Relaxed point defects in TiC2O6 (Pa-3)

Each is one defect in a periodic cell, named by the atoms that it adds and removes. Nearby atoms may have rearranged, and its site needn't be the most stable one. Unless it was free, the lattice is the bulk crystal's, which may come from another functional.

C in place of one O atom (C17O47Ti8, charge -2), loosely relaxed in r2SCAN+rVV10:
72
Lattice="7.4792 7.4792 0 7.4792 0 -7.4792 0 7.4792 -7.4792" pbc="T T T"
O 13.477 13.757 -14.386
O 9.98 10.59 -13.663
O 11.758 12.561 -13.668
C 12.564 13.561 -13.538
C 9.806 9.756 -12.702
O 10.605 8.763 -12.583
O 12.416 14.339 -12.528
O 8.855 9.926 -11.877
Ti 7.502 11.167 -11.223
Ti 14.951 11.246 -11.249
Ti 11.167 14.929 -11.178
O 12.47 8.833 -10.714
O 6.117 5.031 -10.648
O 5.079 8.688 -10.607
O 14.286 9.911 -10.081
O 8.696 11.751 -9.959
O 8.74 4.334 -9.869
O 4.301 6.075 -9.932
O 9.907 8.067 -9.927
C 13.43 8.965 -9.865
O 6.88 9.809 -9.944
C 5.166 5.136 -9.79
C 6.055 8.849 -9.799
C 8.925 12.585 -8.95
C 8.892 5.166 -8.912
O 13.539 8.214 -8.869
C 9.843 8.842 -8.905
O 5.098 4.319 -8.814
O 8.065 6.13 -8.764
O 6.202 8.031 -8.818
O 10.736 9.708 -8.682
C 8.207 13.677 -8.675
O 9.953 12.215 -8.207
O 9.874 5.043 -8.099
O 8.843 8.71 -8.098
Ti 3.774 3.72 -7.458
Ti 7.496 7.482 -7.483
O 6.165 6.217 -6.873
O 5.097 9.955 -6.93
O 5.102 2.471 -6.839
O 4.345 5.129 -6.228
O 6.888 8.845 -6.243
O 6.934 1.444 -6.109
C 5.184 6.07 -6.057
O 8.744 6.872 -6.133
C 6.075 9.829 -6.116
O 9.969 10.628 -6.074
C 6.068 2.345 -5.991
O 1.181 6.971 -6.045
C 8.866 6.032 -5.164
C 1.396 6.119 -5.16
O 6.245 10.679 -5.181
O 8.065 5.048 -5.078
O 5.062 6.885 -5.078
C 9.805 9.8 -5.123
O 6.108 3.186 -5.006
O 0.605 5.109 -4.982
O 10.595 8.8 -4.979
O 2.426 6.205 -4.376
O 9.804 6.205 -4.308
O 8.829 9.954 -4.303
Ti 3.728 7.469 -3.772
O 6.171 5.012 -3.123
O 4.387 6.173 -2.493
O 2.493 0.645 -2.371
C 5.2 5.191 -2.328
C 2.283 1.504 -1.431
O 3.149 2.454 -1.301
O 5.002 4.384 -1.347
O 1.281 1.435 -0.669
Ti 7.425 7.486 -0.111
Ti 3.743 3.766 -0.025

C in place of one O atom (C17O47Ti8, charge +1, atomic moments summing to 0.6 μB), loosely relaxed in r2SCAN+rVV10:
72
Lattice="7.4792 7.4792 0 7.4792 0 -7.4792 0 7.4792 -7.4792" pbc="T T T"
O 13.604 13.605 -14.539
O 11.815 12.517 -13.77
C 12.671 13.442 -13.692
O 9.923 10.616 -13.623
O 12.585 14.282 -12.694
C 9.786 9.862 -12.595
O 10.484 8.798 -12.494
O 8.947 10.179 -11.68
Ti 11.429 14.865 -11.365
Ti 11.112 7.45 -11.251
Ti 7.48 11.301 -11.135
O 5.168 8.678 -10.656
O 12.489 8.699 -10.667
O 6.14 4.957 -10.647
O 4.378 6.106 -9.996
O 14.294 9.814 -10.038
O 8.684 4.325 -9.911
O 9.928 8.101 -9.877
C 13.451 8.867 -9.854
O 6.882 9.894 -9.946
C 5.191 5.124 -9.813
C 6.11 8.886 -9.801
O 8.586 12.003 -9.693
O 2.306 7.694 -9.336
C 9.184 12.861 -8.979
C 8.764 14.284 -9.003
C 8.844 5.115 -8.913
C 9.8 8.892 -8.878
O 5.045 4.335 -8.821
O 6.25 8.085 -8.822
O 13.584 8.09 -8.834
O 8.071 6.114 -8.738
O 10.643 9.844 -8.701
O 9.798 4.886 -8.089
O 8.831 8.733 -8.061
O 10.04 12.524 -8.11
Ti 7.48 7.47 -7.461
Ti 14.868 7.539 -7.514
Ti 3.825 3.688 -7.45
O 5.026 9.91 -6.895
O 5.186 2.489 -6.824
O 6.152 6.216 -6.836
O 4.395 5.032 -6.178
O 1.171 6.791 -6.244
O 6.842 8.811 -6.234
O 6.945 1.353 -6.098
O 8.8 6.913 -6.113
C 6.014 9.774 -6.081
O 10.039 10.556 -6.099
C 6.157 2.351 -5.994
C 5.16 6.049 -6.037
C 1.345 6.01 -5.243
O 6.318 3.205 -5.055
O 0.562 5.014 -5.075
C 8.916 6.136 -5.11
O 4.942 6.89 -5.102
C 9.833 9.775 -5.114
O 6.164 10.604 -5.125
O 8.064 5.218 -4.886
O 10.666 8.824 -4.854
O 2.304 6.217 -4.421
O 8.815 9.901 -4.357
O 9.919 6.278 -4.299
Ti 7.459 11.165 -3.777
O 6.074 5.053 -3.103
O 4.205 6.083 -2.501
C 5.044 5.134 -2.356
O 4.859 4.253 -1.434
O 3.109 2.23 -1.346
C 2.165 1.428 -1.204
O 1.131 1.583 -0.522
Ti 3.694 3.67 -0.041

C in place of one O atom (C17O47Ti8, charge -1, atomic moments summing to 0.6 μB), loosely relaxed in r2SCAN+rVV10:
72
Lattice="7.4792 7.4792 0 7.4792 0 -7.4792 0 7.4792 -7.4792" pbc="T T T"
O 13.459 13.798 -14.393
O 11.758 12.573 -13.682
O 9.963 10.608 -13.643
C 12.551 13.576 -13.537
C 9.789 9.776 -12.686
O 10.599 8.797 -12.54
O 12.415 14.338 -12.516
O 8.812 9.927 -11.879
Ti 14.947 11.258 -11.257
Ti 7.495 11.18 -11.217
Ti 11.172 14.94 -11.169
O 12.523 8.787 -10.716
O 6.117 5.024 -10.64
O 5.066 8.712 -10.591
O 14.308 9.908 -10.049
O 8.741 4.356 -9.895
O 4.311 6.09 -9.923
O 9.946 8.065 -9.914
C 13.476 8.947 -9.876
O 6.863 9.845 -9.942
O 8.78 11.705 -9.949
C 5.162 5.14 -9.787
C 6.048 8.873 -9.791
C 8.949 12.536 -8.955
C 8.89 5.174 -8.923
O 13.599 8.168 -8.879
C 9.85 8.852 -8.904
O 5.079 4.314 -8.818
O 8.067 6.138 -8.766
O 6.214 8.054 -8.818
O 10.725 9.747 -8.698
C 8.161 13.605 -8.7
O 9.961 12.294 -8.158
O 9.867 5.033 -8.106
O 8.853 8.716 -8.102
Ti 14.882 7.507 -7.57
Ti 3.783 3.711 -7.461
Ti 11.208 3.765 -7.501
Ti 7.498 7.487 -7.485
O 6.161 6.217 -6.885
O 5.086 9.967 -6.918
O 5.103 2.466 -6.828
O 4.371 5.092 -6.219
O 6.884 8.851 -6.248
O 6.908 1.398 -6.113
C 5.187 6.059 -6.069
O 1.217 6.931 -6.147
O 8.737 6.872 -6.13
C 6.069 9.831 -6.11
O 9.973 10.616 -6.097
C 6.067 2.325 -5.987
C 8.865 6.049 -5.151
C 1.397 6.106 -5.21
O 6.238 10.671 -5.163
O 5.037 6.885 -5.101
C 9.802 9.803 -5.132
O 6.147 3.165 -5.007
O 0.584 5.127 -5.021
O 8.06 5.066 -5.041
O 10.592 8.807 -4.966
O 2.408 6.222 -4.415
O 9.805 6.223 -4.3
O 8.821 9.974 -4.322
Ti 3.727 7.462 -3.785
O 6.215 5.047 -3.076
O 4.363 6.139 -2.523
O 2.47 0.633 -2.358
C 5.194 5.181 -2.323
C 2.271 1.485 -1.416
O 4.993 4.367 -1.355
O 3.122 2.442 -1.278
O 1.271 1.4 -0.64
